Relaxed structures: amorphous Zn60W20Ge11Si9 oxide

A learned potential made each cell by melting and quenching, and DFT then relaxed it at 0 K.

A cell of the glass, with its volume free (Ge4O61Si3W8Zn23), relaxed in r2SCAN+rVV10:
99
Lattice="10.8712 0 0 0 10.8712 0 0 0 10.8712" pbc="T T T"
Zn 9.368 7.431 0.091
O 8.398 4.491 0.156
O 4.443 2.751 0.514
O 9.285 9.422 0.64
O 6.21 8.337 0.686
O 9.062 1.97 0.772
O 0.025 4.495 0.812
O 4.127 0 0.913
Zn 7.328 10.141 0.94
O 5.788 5.609 1.044
O 2.951 7.032 1.024
O 0.89 10.756 1.15
O 0.332 7.691 1.168
W 9.283 3.627 1.381
Si 6.612 6.961 1.443
Zn 0.902 1.912 1.494
O 8.261 6.831 1.512
W 10.751 9.356 1.714
W 4.55 1.528 1.821
O 6.327 1.197 1.952
O 2.631 1.869 2.335
W 2.312 7.077 2.694
O 10.601 2.726 2.82
O 8.183 4.091 2.768
Zn 4.988 5.153 2.781
O 7.24 9.683 2.79
O 1.132 5.803 2.976
Zn 7.04 2.607 3.068
O 5.167 3.32 3.091
O 6.396 6.992 3.1
O 1.683 8.775 3.068
O 10.064 9.613 3.32
Zn 8.519 6.231 3.405
O 3.76 6.442 3.517
O 4.316 1.025 3.824
Zn 0.593 4.199 3.857
Ge 2.61 1.528 4.167
W 6.783 8.74 4.183
O 1.182 0.504 4.387
O 5.015 8.766 4.438
O 9.785 5.286 4.471
Zn 10.459 1.69 4.577
O 2.168 3.203 4.599
O 8.204 7.682 4.738
O 7.153 1.948 4.849
Zn 0.643 9.53 4.762
Zn 5.134 2.509 4.946
O 2.196 7.45 5.335
O 7.122 9.977 5.54
O 9.518 0.529 5.776
Zn 3.967 8.019 5.79
Ge 7.777 0.714 5.898
O 10.616 3.249 5.864
O 10.831 8.259 6.034
O 3.183 1.309 6.064
Ge 9.568 4.654 6.1
O 5.135 3.586 6.423
Zn 1.64 3.357 6.472
Zn 8.93 8.173 6.577
W 1.157 6.899 6.735
O 2.057 5.244 6.799
O 4.69 6.636 6.931
O 3.685 9.616 6.94
O 10.423 5.952 7.013
O 8.186 4.376 7.088
O 7.187 7.459 7.167
Zn 3.979 4.809 7.316
W 2.805 0.191 7.431
O 1.138 10.464 7.425
O 7.197 1.094 7.495
Zn 6.544 3.044 7.533
Zn 10.112 10.835 7.677
O 1.63 2.167 7.968
O 8.917 9.436 8.008
O 1.755 7.625 8.244
W 5.824 7.235 8.285
Zn 7.287 10.197 8.595
O 5.733 8.997 8.816
O 10.037 1.417 8.985
Zn 8.298 4.9 9.003
O 3.483 0.645 9.084
Si 0.5 2.305 9.144
O 4.135 4.145 9.084
O 0.049 3.872 9.173
O 7.033 3.306 9.358
O 6.726 6.082 9.355
O 4.268 6.918 9.496
Zn 3.344 2.59 9.656
O 9.878 6.149 9.7
Zn 8.061 1.749 9.835
Ge 2.648 7.266 10
O 1.668 5.799 10.064
Si 0.212 5.159 10.162
O 2.811 9.019 10.232
O 7.041 0.2 10.258
Zn 5.616 4.456 10.294
O 1.45 1.965 10.471
Zn 4.777 9.217 10.58
Zn 2.374 10.827 10.711

A cell of the glass, with its volume free (Ge4O60Si4W7Zn23), relaxed in r2SCAN+rVV10:
98
Lattice="10.6372 0 0 0 10.6372 0 0 0 10.6372" pbc="T T T"
O 6.261 0.503 0.072
Si 7.836 4.615 0.177
O 9.687 7.199 0.216
O 3.997 8.797 0.348
Ge 0.727 7.666 0.398
Si 5.242 3.285 0.706
O 4.755 4.83 0.732
O 0.238 1.354 0.755
O 6.257 7.384 1.049
O 1.232 9.21 1.046
Zn 2.855 5.181 1.138
O 8.402 9.282 1.141
W 7.479 0.139 1.355
Zn 9.794 2.843 1.444
O 1.443 6.438 1.434
O 3.527 0.493 1.613
O 7.574 5.257 1.627
Zn 8.362 7.262 1.702
O 2.596 3.343 1.949
O 8.27 1.658 2.07
Zn 3.04 9.177 2.149
O 5.349 2.629 2.194
Zn 5.684 5.823 2.224
Zn 0.453 10.578 2.159
Zn 0.185 5.712 2.715
O 6.468 10.327 2.719
W 3.087 1.855 2.758
O 10.452 3.832 2.945
O 3.826 6.002 2.934
O 9.468 6.966 3.214
O 1.552 1.163 3.288
Zn 6.813 2.447 3.464
O 9.855 9.998 3.532
O 1.825 8.774 3.715
O 4.17 9.569 3.884
O 6.398 6.304 4.037
Zn 0.075 8.118 4.016
O 7.994 3.905 4.339
O 1.461 5.839 4.251
Si 3.059 5.933 4.334
O 3.899 2.133 4.357
Ge 9.737 3.505 4.498
Zn 5.971 9.594 4.552
O 9.735 1.772 4.653
W 8.943 0.096 4.925
O 7.268 1.072 4.881
Ge 2.999 8.947 5.051
O 7.82 9.187 5.084
O 3.476 4.616 5.27
O 5.873 3.567 5.423
W 6.841 5.236 5.355
O 3.465 7.199 5.37
O 10.591 7.661 5.921
O 10.385 4.125 5.97
W 3.954 3.029 6.148
Zn 0.637 5.859 6.059
O 8.312 5.853 6.165
Zn 8.627 7.785 6.155
O 5.151 9.239 6.345
O 9.767 10.448 6.44
Zn 6.961 2.106 6.487
O 2.164 9.61 6.46
O 4.984 1.467 6.602
O 2.431 2.264 6.627
O 5.758 5.857 6.718
Zn 3.941 6.481 7.212
Zn 0.317 8.914 7.313
O 2.131 5.844 7.409
Ge 5.342 10.521 7.473
Zn 2.448 0.486 7.614
O 7.559 3.334 7.841
O 4.364 3.818 7.791
Zn 9.482 3.902 7.761
O 6.969 0.474 7.883
O 8.95 8.294 8.015
O 10.122 2.15 8.333
Zn 6.151 4.746 8.358
O 10.425 5.473 8.419
O 4.04 10.53 8.635
Si 1.348 5.8 8.831
Zn 8.142 9.768 8.828
O 0.407 10.034 8.911
O 4.603 6.595 9.11
Zn 9.032 6.728 9.084
O 1.895 1.56 9.239
Zn 2.967 3.222 9.248
O 6.332 8.847 9.236
Zn 7.486 1.933 9.305
O 1.389 7.346 9.411
W 0.115 1.035 9.556
O 7.443 5.632 9.568
O 2.038 4.751 9.86
O 8.784 0.616 9.997
W 5.301 7.827 10.232
O 4.323 2.429 10.342
Zn 4.261 0.445 10.457
O 6.733 3.34 10.599
O 9.247 3.893 10.595

A cell of the glass, with its volume free (Ge5O63Si3W8Zn23), relaxed in r2SCAN+rVV10:
102
Lattice="11.2274 0 0 0 11.2274 0 0 0 11.2274" pbc="T T T"
Ge 1.767 7.985 0.147
O 5.145 0.66 0.271
O 8.933 10.486 0.286
Zn 5.165 2.596 0.406
Ge 2.283 2.808 0.351
Zn 10.446 3.85 0.499
O 0.745 9.421 0.523
O 4.985 6.006 0.631
Zn 7.454 9.219 0.561
O 1.134 4.076 0.652
Ge 9.427 0.682 1.126
Zn 4.748 10.072 1.153
O 10.497 5.995 1.519
O 2.07 7.114 1.588
O 3.163 2.364 1.814
O 7.684 5.001 1.774
O 2.937 9.975 1.757
O 10.94 0.22 1.911
Zn 6.276 6.531 1.91
O 7.737 7.76 2.023
O 6.516 10.2 2.013
Zn 6.137 0.818 2.092
O 8.138 1.365 2.09
O 6.169 2.87 2.121
Zn 0.948 5.536 2.146
Zn 3.654 6.073 2.061
O 9.673 3.317 2.163
W 1.246 10.383 2.231
W 7.915 3.334 2.59
Zn 9.119 6.616 2.601
O 1.865 0.651 3.346
O 4.578 0.73 3.345
Si 3.253 1.609 3.251
O 2.357 5.159 3.341
O 4.954 6.703 3.359
Zn 7.087 9 3.385
O 0.749 9.313 3.469
O 5.368 9.138 4.202
O 8.752 9.65 4.173
O 0.387 3.395 4.284
O 8.044 3.564 4.338
O 9.459 6.128 4.435
O 9.87 1.091 4.468
O 3.077 2.659 4.457
Si 4.534 7.764 4.525
Zn 0.537 1.465 4.642
Ge 2.021 4.071 4.658
O 2.984 8.042 4.692
Zn 9.916 4.093 4.807
Zn 5.25 10.931 4.925
O 7.045 0.567 5.065
W 8.7 11.147 5.135
O 5.268 7.202 5.902
Zn 1.599 8.41 5.864
O 3.777 0.378 5.98
O 10.831 7.883 6.104
W 9.491 6.736 6.21
O 7.856 7.554 6.168
O 2.016 4.447 6.332
O 0.944 1.197 6.505
O 9.941 4.932 6.597
O 5.785 9.884 6.755
O 9.259 10.752 6.789
O 1.587 10.063 7.05
W 6.157 8.245 7.174
Zn 1.169 3.07 7.324
Zn 11.064 10.983 7.322
W 2.758 0.278 7.384
O 2.017 7.342 7.433
O 5.526 3.082 7.92
O 2.696 1.993 8.128
O 8.412 2.987 8.072
O 9.249 6.676 8.191
O 7.561 8.654 8.438
Zn 9.978 4.355 8.523
O 5.07 7.775 8.458
Zn 3.798 3.498 8.687
O 0.722 5.193 8.688
O 3.794 10.818 8.654
W 6.917 2.457 8.831
O 11.139 2.679 8.757
O 3.486 5.372 8.836
W 2.023 6.39 8.878
O 6.79 0.691 8.963
Si 8.268 7.456 9.25
O 11.039 11.031 9.298
Zn 5.379 10.806 9.842
Ge 0.008 1.427 9.932
O 7.131 6.523 9.932
O 0.66 7.206 10.212
O 3.024 7.707 10.173
O 9.443 4.771 10.372
Zn 5.098 7.285 10.388
O 9.205 8.074 10.445
O 6.785 3.213 10.503
Zn 10.362 9.639 10.483
O 3.664 3.267 10.632
Zn 7.553 4.976 10.945
Zn 10.27 6.449 10.897
O 5.691 9.134 10.876
O 1.452 1.37 10.964
O 9.917 1.848 11.082

A cell of the glass, with its volume free (Ge4O64Si4W8Zn24), relaxed in r2SCAN+rVV10:
104
Lattice="11.0042 0 0 0 11.0042 0 0 0 11.0042" pbc="T T T"
Zn 10.209 3.823 0.02
O 2.992 6.859 0.211
O 9.186 8.081 0.468
O 0.509 6.631 0.67
O 6.682 6.823 0.81
W 1.915 5.429 0.944
W 8.421 6.489 0.883
Zn 2.843 8.94 0.99
O 4.756 8.851 0.976
O 6.171 1.107 1.164
W 7.893 1.878 1.247
O 9.63 2.522 1.338
Zn 0.09 8.505 1.403
Zn 7.871 9.438 1.371
O 3.055 0.167 1.537
Ge 4.445 1.33 1.583
O 0.44 4.31 1.564
O 8.611 0.203 1.768
Zn 5.665 4.258 1.827
O 7.301 3.156 2.435
Zn 5.446 7.585 2.389
O 0.293 0.679 2.454
O 4.214 2.941 2.482
O 2.779 5.382 2.48
Zn 0.177 2.613 2.639
O 8.872 6.076 2.551
O 1.769 8.727 2.607
O 9.765 9.153 2.819
O 6.828 8.917 2.921
O 5.822 5.703 3.027
Zn 10.571 5.28 3.103
Zn 1.84 10.637 3.055
Ge 9.894 10.903 3.195
O 4.997 0.601 3.289
O 1.665 3.069 3.905
Zn 2.405 7.368 3.863
Ge 3.355 3.349 4.01
O 0.497 6.628 4.034
O 10.019 3.712 4.094
O 4.318 7.335 4.095
O 8.993 0.965 4.272
Zn 8.108 3.622 4.341
Zn 10.533 8.297 4.428
O 0.091 10.284 4.629
Ge 6.861 8.929 4.67
O 2.878 10.891 4.667
O 3.8 4.81 4.864
W 5.363 5.951 4.91
W 4.563 0.33 4.988
O 6.477 4.363 5.134
O 6.843 7.244 5.124
O 5.293 9.652 5.158
O 4.104 2.259 5.263
Zn 0.283 3.14 5.419
O 8.051 9.868 5.51
O 6.388 1.072 5.629
Zn 0.729 6.186 5.919
O 1.974 7.673 5.886
Si 0.344 0.077 6.037
W 8.201 0.812 6.106
O 8.485 2.575 6.143
O 1.015 1.545 6.159
Zn 5.594 3.088 6.336
O 10.124 7.508 6.253
O 5.061 6.231 6.689
O 9.915 0.169 6.762
O 0.807 4.502 6.797
O 1.456 10.188 6.79
O 4.149 0.308 7.149
Si 1.98 8.683 7.116
Zn 2.402 1.219 7.614
O 3.459 8.835 7.736
O 6.058 9.428 7.748
Zn 5.989 7.423 7.804
O 7.739 0.66 7.94
W 9.664 7.655 8.023
Si 4.567 9.994 8.03
O 7.93 7.291 8.057
O 5.651 3.148 8.194
O 2.814 3.097 8.253
O 0.867 8.311 8.258
W 1.504 4.304 8.533
O 2.129 5.953 8.713
Zn 7.072 2.219 8.837
Zn 7.679 9.957 8.848
O 10.366 6.344 8.925
O 9.568 9.325 8.878
O 1.458 0.596 9.192
Zn 0.346 10.097 9.331
O 0.091 3.605 9.376
O 5.312 7.701 9.645
Zn 4.479 3.254 9.737
O 4.5 10.219 9.677
Zn 1.43 7.431 9.925
O 7.893 2.255 10.5
Si 5.412 9.086 10.513
O 2.319 4.259 10.626
O 6.94 9.637 10.632
Zn 2.528 0.617 10.675
Zn 4.82 6.202 10.65
O 8.79 5.118 10.829
O 3.969 1.858 10.933
O 1.192 9.207 10.902
O 5.285 4.467 10.994

A cell of the glass, with its volume free (Ge4O61Si3W8Zn23), relaxed in r2SCAN+rVV10:
99
Lattice="10.8449 0 0 0 10.8449 0 0 0 10.8449" pbc="T T T"
O 2.751 4.188 0.227
O 9.684 0.142 0.392
O 5.412 2.808 0.605
W 6.854 3.892 0.689
Zn 10.327 2.596 0.803
O 0.193 8.623 0.903
O 6.71 7.914 0.996
Zn 6.862 9.904 1.017
O 1.532 6.408 1.147
O 8.907 6.688 1.371
Zn 5.12 6.938 1.437
O 1.134 1.759 1.497
Zn 10.619 5.919 1.579
O 2.288 10.034 1.642
Zn 3.786 3.539 1.782
Zn 2.067 8.146 1.978
O 5.359 10.472 2.1
Ge 9.509 0.134 2.154
O 10.551 4.124 2.217
O 9.13 1.82 2.262
O 7.426 4.139 2.325
O 3.512 1.679 2.43
O 4.969 5.162 2.435
W 1.92 0.637 2.625
O 8.203 9.881 2.568
O 3.778 7.487 2.74
Zn 7.883 7.584 2.703
O 0.107 10.535 3.079
Zn 9.018 3.499 3.193
O 2.649 4.422 3.293
W 4.856 0.498 3.526
Zn 1.016 3.519 3.525
Ge 3.666 5.828 3.461
O 5.711 2.081 3.737
O 1.425 7.55 3.862
O 3.205 10.67 4.03
O 7.024 8.039 4.249
O 1.319 1.548 4.295
Zn 7.705 9.811 4.582
O 5.8 10.448 4.826
O 8.516 3.448 4.987
Zn 0.147 0.096 5.111
Zn 6.714 2.897 5.139
O 3.734 6.441 5.127
Zn 5.396 7.592 5.108
O 9.79 5.757 5.157
O 0.573 3.64 5.444
W 2.095 7.98 5.443
O 9.08 0.096 5.465
O 1.132 9.417 5.791
O 3.791 8.815 5.974
Zn 1.992 2.309 6.122
O 5.451 3.962 6.115
W 9.844 4.303 6.088
O 7.054 1.411 6.424
Zn 5.387 0.46 6.617
O 3.906 1.713 6.586
O 6.38 6.831 6.619
O 1.501 6.83 6.673
Si 8.571 1.011 6.761
O 9.517 2.318 7.071
O 9.029 7.61 7.112
O 8.13 4.792 7.329
O 1.161 1.051 7.386
W 4.6 3.307 7.526
O 2.657 3.713 7.542
Si 4.189 8.912 7.602
O 10.593 4.837 7.716
Zn 2.916 5.773 7.725
W 7.768 6.562 7.666
O 5.624 9.679 7.66
O 4.05 7.407 8.09
O 8.756 0.138 8.15
Zn 0.182 6.628 8.307
O 3.06 9.781 8.372
O 5.66 2.323 8.564
O 4.635 4.826 8.576
Ge 2.169 0.378 8.658
Zn 10.39 1.42 8.661
Zn 7.232 10.018 8.902
O 0.171 8.369 8.992
Zn 9.446 4.212 9.228
O 6.844 7.422 9.155
O 1.736 5.806 9.357
Zn 5.124 6.5 9.418
Zn 1.938 3.323 9.493
O 8.931 6.121 9.508
O 3.095 1.568 9.554
O 0.763 10.831 9.704
O 0.006 2.94 9.819
Zn 4.991 1.276 10.139
O 8.646 8.824 10.255
W 10.454 9.411 10.325
O 6.292 10.794 10.328
O 8.231 3.276 10.582
Ge 7.952 7.125 10.695
O 6.568 5.528 10.83
Si 2.475 5.782 10.814
O 3.834 6.675 10.835

A cell of the glass, with its volume free (Ge5O62Si4W7Zn23), relaxed in r2SCAN+rVV10:
101
Lattice="11.0156 0 0 0 11.0156 0 0 0 11.0156" pbc="T T T"
O 1.451 1.794 0.112
Zn 5.939 2.317 0.221
O 10.731 10.507 0.178
O 6.131 4.63 0.265
Ge 2.974 0.928 0.411
O 7.861 9.246 0.459
Zn 1.36 9.329 0.452
Zn 10.061 4.109 0.726
O 5.231 7.42 0.791
O 9.962 2.284 0.97
Zn 7.204 7.521 1.028
O 2.353 7.536 1.117
O 2.489 4.117 1.539
Zn 1.525 5.87 1.472
Zn 9.45 9.746 1.516
O 7.236 2.643 1.671
O 8.318 6.032 1.681
Ge 3.926 7.834 1.83
O 10.777 5.399 1.947
Zn 7.07 4.5 2.029
O 3.236 0.955 2.152
O 6.1 0.185 2.333
O 10.112 7.993 2.337
O 1.021 9.759 2.361
Si 9.646 6.45 2.549
O 3.868 9.423 2.511
O 8.918 0.221 2.748
Ge 7.487 1.254 2.713
Ge 4.495 10.966 2.943
O 6.906 7.911 3.117
W 2.829 3.378 3.196
O 4.529 2.945 3.348
O 4.128 6.849 3.294
O 6.222 5.232 3.526
O 1.618 2.176 3.845
W 0.752 8.9 3.896
O 9.403 6.06 4.101
W 5.85 6.902 4.068
O 1.233 7.2 4.15
O 7.291 1.975 4.31
O 2.631 4.694 4.328
Zn 9.537 0.081 4.592
O 4.348 0.416 4.619
O 10.192 9.249 4.731
Zn 5.423 2.028 4.903
O 1.841 9.845 4.976
Zn 2.479 0.632 5.108
O 5.088 8.551 5.106
Zn 0.582 2.816 5.536
Si 9.651 5.341 5.546
O 7.845 10.67 5.472
O 0.133 4.671 5.582
Zn 1.716 5.904 5.654
O 6.495 6.458 5.73
O 10.211 1.455 5.849
O 8.535 4.18 5.779
Zn 8.392 2.256 5.921
Zn 6.624 4.549 6.114
O 5.371 3.215 6.331
O 3.36 6.846 6.254
O 2.201 2.037 6.37
Zn 9.923 8.362 6.619
O 9.474 6.506 6.669
W 4.349 8.22 6.731
O 7.989 8.654 7.059
O 5.563 10.129 7.142
W 7.316 10.357 7.139
O 7.515 1.294 7.447
Zn 7.547 6.859 7.417
O 10.738 9.795 7.45
Zn 10.66 0.693 7.653
O 1.253 6.296 7.675
O 3.196 9.269 7.727
O 5.523 7.552 7.888
Si 2.54 1.86 7.975
Zn 5.597 2.379 7.991
O 7.003 5.112 8.044
O 4.055 1.216 8.185
Zn 1.378 9.714 8.312
O 1.513 0.671 8.46
O 2.386 3.294 8.675
O 7.949 10.296 8.971
Zn 4.216 10.515 9.047
O 10.038 1.575 9.292
W 1.766 6.598 9.325
Zn 8.137 1.635 9.376
O 6.692 3.024 9.441
O 3.525 6.662 9.421
O 1.114 8.247 9.737
W 7.255 4.917 9.864
Zn 5.271 7.611 9.873
O 7.129 6.759 10.034
O 5.614 9.595 10.019
O 8.962 4.592 10.229
Si 7.096 10.179 10.385
Zn 2.461 3.536 10.538
O 1.207 5.292 10.471
O 2.936 10.363 10.693
O 7.078 0.724 10.807
Ge 10.765 1.221 10.888
O 4.066 2.186 10.888
